Relaxed structures: Pnma Cr3C2(001) on Fm-3m Au(110)

3 cells of Cr3C2(001) on 4 of Au(110), with [010] along [1-10]; the film is strained by +4.2% and +0.9% in the plane and −1.8% along its normal. The learned potential PET-MAD placed the film on the substrate, for up to three pairs of terminations. DFT then relaxed up to 6 Å on each side of the interface, with the rest of the substrate held and the rest of the film rigid, and the same atoms of each slab alone.

The interface (32 Au, 24 C and 36 Cr atoms), relaxed in r2SCAN+rVV10:
92
Lattice="2.9074 0 0 0 16.4465 0 0 0 35.84" pbc="T T F"
Au 1.46 2.052 7.061
Au 1.46 6.164 7.061
Au 1.46 10.275 7.061
Au 1.46 14.387 7.061
Au 0.004 4.108 8.32
Au 0.004 8.22 8.32
Au 0.004 12.331 8.32
Au 0.004 16.443 8.32
Au 1.458 2.054 9.904
Au 1.458 6.166 9.904
Au 1.458 10.278 9.904
Au 1.458 14.389 9.904
Au 0.002 0.001 11.318
Au 0.002 4.112 11.318
Au 0.002 8.224 11.318
Au 0.002 12.336 11.318
Au 1.456 14.36 12.619
Au 1.452 2.091 12.724
Au 1.454 6.135 12.81
Au 1.454 10.361 12.828
Au 2.906 8.264 14.225
Au 2.905 3.977 14.375
Au 2.905 12.518 14.456
Au 2.904 0.994 14.818
Au 1.448 15.022 15.144
Au 1.45 6.169 15.672
Au 1.451 10.351 15.738
Au 1.449 12.817 17.042
Au 1.45 1.792 17.079
Au 2.903 8.265 17.115
Au 2.903 4.334 17.245
Au 2.903 15.525 17.429
Cr 2.902 6.494 19.146
Cr 2.902 1.031 19.222
Cr 2.902 12.02 19.162
Cr 1.449 3.259 19.335
Cr 1.449 8.68 19.349
Cr 1.449 14.255 19.353
C 1.448 5.33 19.729
C 1.449 10.794 19.68
C 1.449 16.3 19.818
C 2.902 2.636 20.583
C 2.902 8.074 20.563
C 2.902 13.578 20.573
Cr 2.902 10.079 20.838
Cr 2.902 4.62 20.908
Cr 2.902 15.579 20.951
Cr 1.449 6.775 21.221
Cr 1.449 12.251 21.204
Cr 1.449 1.329 21.259
C 1.448 4.474 22.438
C 1.449 9.96 22.398
C 1.448 15.402 22.48
Cr 2.902 8.389 22.637
Cr 2.902 13.834 22.646
Cr 2.902 2.908 22.657
Cr 2.902 0.177 23.173
Cr 2.902 5.659 23.164
Cr 2.902 11.12 23.159
C 1.449 1.739 23.422
C 1.449 7.233 23.414
C 1.449 12.684 23.421
Cr 1.448 3.998 24.573
Cr 1.448 9.48 24.573
Cr 1.448 14.962 24.573
Cr 2.902 1.891 24.937
Cr 2.902 7.374 24.937
Cr 2.902 12.856 24.937
C 2.902 5.334 25.184
C 2.902 10.816 25.184
C 2.902 16.298 25.184
C 1.45 2.442 26.255
C 1.45 7.924 26.255
C 1.45 13.406 26.255
Cr 1.446 0.416 26.515
Cr 1.446 5.898 26.515
Cr 1.446 11.38 26.515
Cr 2.903 3.823 26.691
Cr 2.903 9.305 26.691
Cr 2.903 14.788 26.691
C 2.902 0.738 28.081
C 2.902 6.22 28.081
C 2.902 11.702 28.081
Cr 1.449 2.259 28.244
Cr 1.449 7.741 28.244
Cr 1.449 13.223 28.244
Cr 1.447 4.862 28.588
Cr 1.447 10.344 28.588
Cr 1.447 15.826 28.588
C 2.901 3.5 28.75
C 2.901 8.982 28.75
C 2.901 14.465 28.75

The strained slab of Pnma Cr3C2(001) alone (24 C and 36 Cr atoms), relaxed in r2SCAN+rVV10:
60
Lattice="2.9074 0 0 0 16.4465 0 0 0 23.04" pbc="T T F"
Cr 2.9 1.09 6.756
Cr 2.9 6.572 6.756
Cr 2.9 12.054 6.756
Cr 1.446 3.178 6.953
Cr 1.446 8.66 6.953
Cr 1.446 14.143 6.953
C 1.446 5.275 7.162
C 1.446 10.757 7.162
C 1.446 16.239 7.162
C 2.9 2.593 8.141
C 2.9 8.075 8.141
C 2.9 13.557 8.141
Cr 2.9 4.599 8.385
Cr 2.9 10.081 8.385
Cr 2.9 15.563 8.385
Cr 1.446 1.242 8.758
Cr 1.446 6.725 8.758
Cr 1.446 12.207 8.758
C 1.447 4.478 9.93
C 1.447 9.96 9.93
C 1.447 15.442 9.93
Cr 2.9 2.897 10.182
Cr 2.9 8.379 10.182
Cr 2.9 13.861 10.182
Cr 2.9 0.152 10.691
Cr 2.9 5.634 10.691
Cr 2.9 11.116 10.691
C 1.447 1.73 10.942
C 1.447 7.212 10.942
C 1.447 12.694 10.942
Cr 1.446 3.987 12.095
Cr 1.446 9.469 12.095
Cr 1.446 14.952 12.095
Cr 2.9 1.881 12.46
Cr 2.9 7.363 12.46
Cr 2.9 12.845 12.46
C 2.9 5.323 12.707
C 2.9 10.805 12.707
C 2.9 16.287 12.707
C 1.448 2.431 13.778
C 1.448 7.913 13.778
C 1.448 13.395 13.778
Cr 1.444 0.405 14.038
Cr 1.444 5.888 14.038
Cr 1.444 11.37 14.038
Cr 2.901 3.812 14.214
Cr 2.901 9.295 14.214
Cr 2.901 14.777 14.214
C 2.9 0.727 15.603
C 2.9 6.209 15.603
C 2.9 11.691 15.603
Cr 1.447 2.248 15.767
Cr 1.447 7.73 15.767
Cr 1.447 13.213 15.767
Cr 1.445 4.851 16.111
Cr 1.445 10.333 16.111
Cr 1.445 15.815 16.111
C 2.899 3.49 16.273
C 2.899 8.972 16.273
C 2.899 14.454 16.273

The interface (32 Au, 24 C and 36 Cr atoms), relaxed in r2SCAN+rVV10:
92
Lattice="2.9074 0 0 0 16.4465 0 0 0 34.56" pbc="T T F"
Au 1.46 2.052 6.518
Au 1.46 6.164 6.518
Au 1.46 10.275 6.518
Au 1.46 14.387 6.518
Au 0.004 4.108 7.777
Au 0.004 8.22 7.777
Au 0.004 12.331 7.777
Au 0.004 16.443 7.777
Au 1.458 2.054 9.361
Au 1.458 6.166 9.361
Au 1.458 10.278 9.361
Au 1.458 14.389 9.361
Au 0.002 0.001 10.775
Au 0.002 4.112 10.775
Au 0.002 8.224 10.775
Au 0.002 12.336 10.775
Au 1.448 10.257 12.231
Au 1.451 14.417 12.2
Au 1.447 2.097 12.258
Au 1.448 6.137 12.272
Au 2.895 12.319 13.628
Au 2.896 0.097 13.666
Au 2.895 8.205 13.683
Au 2.895 4.091 13.755
Au 1.432 14.417 15.033
Au 1.433 6.171 15.215
Au 1.433 10.29 15.174
Au 1.433 2.117 15.324
Au 2.883 12.405 16.409
Au 2.884 8.288 16.507
Au 2.883 16.318 16.487
Au 2.884 4.248 16.692
Cr 1.427 6.15 18.506
C 2.881 7.535 18.53
C 2.881 13.062 18.531
Cr 1.428 0.737 18.607
C 2.881 2.104 18.581
Cr 1.428 11.646 18.634
Cr 1.428 3.343 18.971
Cr 1.428 8.822 18.971
Cr 1.427 14.326 18.97
C 2.881 10.33 19.229
C 2.881 4.921 19.282
C 2.881 15.86 19.255
Cr 2.881 7.241 20.527
Cr 2.881 12.758 20.545
Cr 2.881 1.792 20.573
Cr 1.427 5.172 20.744
Cr 1.427 10.636 20.74
Cr 1.427 16.145 20.749
C 1.427 3.136 21.012
C 1.427 8.583 21.006
C 1.427 14.103 21.003
C 2.881 0.272 22.073
C 2.881 5.749 22.075
C 2.881 11.23 22.059
Cr 2.881 3.713 22.311
Cr 2.881 9.177 22.306
Cr 2.881 14.671 22.304
Cr 1.427 7.1 22.649
Cr 1.427 1.621 22.666
Cr 1.427 12.577 22.654
C 1.428 3.875 23.841
C 1.428 9.357 23.841
C 1.428 14.84 23.841
Cr 2.879 5.453 24.073
Cr 2.879 10.935 24.073
Cr 2.879 16.417 24.073
Cr 2.882 2.676 24.573
Cr 2.882 8.158 24.573
Cr 2.882 13.64 24.573
C 1.427 1.132 24.816
C 1.427 6.614 24.816
C 1.427 12.097 24.816
Cr 1.427 4.367 25.996
Cr 1.427 9.849 25.996
Cr 1.427 15.331 25.996
Cr 2.878 0.988 26.414
Cr 2.878 6.47 26.414
Cr 2.878 11.952 26.414
C 2.881 2.993 26.6
C 2.881 8.475 26.6
C 2.881 13.957 26.6
C 1.424 0.317 27.599
C 1.424 5.799 27.599
C 1.424 11.281 27.599
Cr 1.428 2.431 27.823
Cr 1.428 7.913 27.823
Cr 1.428 13.395 27.823
Cr 2.873 4.495 27.993
Cr 2.873 9.977 27.993
Cr 2.873 15.459 27.993

The strained slab of Pnma Cr3C2(001) alone (24 C and 36 Cr atoms), relaxed in r2SCAN+rVV10:
60
Lattice="2.9074 0 0 0 16.4465 0 0 0 23.04" pbc="T T F"
C 2.878 2.06 6.829
C 2.878 7.542 6.829
C 2.878 13.024 6.829
Cr 1.424 0.716 6.954
Cr 1.424 6.198 6.954
Cr 1.424 11.681 6.954
Cr 1.424 3.321 7.276
Cr 1.424 8.803 7.276
Cr 1.424 14.286 7.276
C 2.878 4.821 7.452
C 2.878 10.303 7.451
C 2.878 15.785 7.452
Cr 2.878 1.803 8.85
Cr 2.878 7.286 8.851
Cr 2.878 12.768 8.85
Cr 1.424 5.185 9.014
Cr 1.424 10.668 9.014
Cr 1.424 16.15 9.014
C 1.424 3.148 9.289
C 1.424 8.63 9.289
C 1.424 14.112 9.289
C 2.878 0.276 10.34
C 2.878 5.758 10.34
C 2.878 11.24 10.34
Cr 2.878 3.717 10.58
Cr 2.878 9.199 10.58
Cr 2.878 14.681 10.58
Cr 1.424 1.62 10.95
Cr 1.424 7.102 10.95
Cr 1.424 12.585 10.95
C 1.425 3.872 12.12
C 1.425 9.354 12.12
C 1.425 14.836 12.12
Cr 2.876 5.45 12.352
Cr 2.876 10.932 12.352
Cr 2.876 16.414 12.352
Cr 2.88 2.673 12.852
Cr 2.88 8.155 12.852
Cr 2.88 13.637 12.852
C 1.424 1.129 13.095
C 1.424 6.611 13.095
C 1.424 12.093 13.095
Cr 1.424 4.364 14.275
Cr 1.424 9.846 14.275
Cr 1.424 15.328 14.275
Cr 2.876 0.985 14.693
Cr 2.876 6.467 14.693
Cr 2.876 11.949 14.693
C 2.878 2.99 14.879
C 2.878 8.472 14.879
C 2.878 13.954 14.879
C 1.421 0.314 15.878
C 1.421 5.796 15.878
C 1.421 11.278 15.878
Cr 1.425 2.428 16.102
Cr 1.425 7.91 16.102
Cr 1.425 13.392 16.102
Cr 2.87 4.492 16.273
Cr 2.87 9.974 16.273
Cr 2.87 15.456 16.273
